Relaxed surfaces of Ba2NdSbO6 (R-3)

Miller indices refer to the conventional cell with roughly a = 6.1 Å, c = 14.8 Å. A slab's termination, or an adsorbate's site, needn't be the most stable one. Unless it was free, the lattice is the bulk crystal's, which may come from another functional.

A (01-12) slab (6 Ba, 3 Nd, 18 O and 3 Sb atoms), relaxed in r2SCAN with the first 10 atoms held:
30
Lattice="6.058 0 0 0 6.0864 0 0 0 26.8824" pbc="T T F"
O 4.56 1.275 12.211
O 1.308 1.52 12.194
Sb 0.029 0 12.376
Nd 3.057 3.043 12.376
O 1.555 4.812 12.54
O 4.807 4.566 12.557
O 0.029 0.245 14.356
Ba 3.083 0 14.514
Ba 0.032 3.043 14.53
O 3.085 2.798 14.689
O 1.639 4.396 8.019
O 4.427 4.42 7.996
Nd 0.014 6.042 8.029
Sb 3.047 3.056 8.247
O 1.676 1.634 8.271
O 4.434 1.651 8.26
Ba 0.012 3.025 10.148
O 3.067 3.274 10.148
Ba 3.032 0.008 10.17
O 0.029 5.879 10.31
O 1.505 4.233 16.547
O 4.318 4.615 16.468
Nd 0.104 0.016 16.699
Sb 3.11 3.026 16.692
O 4.71 1.835 16.815
O 1.922 1.428 16.872
Ba 0.12 3.164 18.678
O 3.107 3.293 18.662
Ba 3.283 5.943 18.685
O 5.858 5.673 18.931

A (01-12) slab (10 Ba, 5 Nd, 30 O and 5 Sb atoms), relaxed in r2SCAN with the first 20 atoms held:
50
Lattice="6.058 0 0 0 6.0864 0 0 0 35.4696" pbc="T T F"
O 0.029 0.245 14.356
Ba 3.083 0 14.514
Ba 0.032 3.043 14.53
O 3.085 2.798 14.689
O 1.56 4.318 16.505
O 4.366 4.563 16.487
Nd 0.057 0 16.669
Sb 3.086 3.043 16.669
O 4.612 1.769 16.833
O 1.806 1.523 16.851
O 3.087 3.289 18.649
Ba 3.089 0 18.824
Ba 0.082 3.043 18.808
O 0.085 5.841 18.982
O 4.617 1.275 20.798
O 1.365 1.52 20.781
Sb 0.086 0 20.963
Nd 3.114 3.043 20.963
O 4.864 4.566 21.145
O 1.612 4.812 21.127
O 1.636 4.412 8.048
O 4.42 4.439 8.02
Nd 0.01 6.065 8.019
O 4.433 1.668 8.246
O 1.674 1.648 8.261
Sb 3.044 3.069 8.263
Ba 0.008 3.05 10.144
Ba 3.029 0.012 10.161
O 3.069 3.256 10.169
O 0.022 5.917 10.295
O 4.542 1.264 12.215
O 1.284 1.546 12.19
Sb 0.025 0.019 12.348
Nd 3.053 3.047 12.415
O 4.827 4.571 12.52
O 1.556 4.843 12.494
O 0.087 0.24 22.936
Ba 3.161 0.007 23.075
Ba 0.088 3.05 23.097
O 3.12 2.802 23.295
O 4.372 4.624 25.042
O 1.558 4.233 25.155
Nd 0.164 0.021 25.286
Sb 3.167 3.033 25.289
O 4.772 1.842 25.383
O 1.982 1.433 25.479
Ba 0.146 3.169 27.264
O 3.203 3.298 27.257
Ba 3.335 5.953 27.272
O 5.903 5.683 27.515
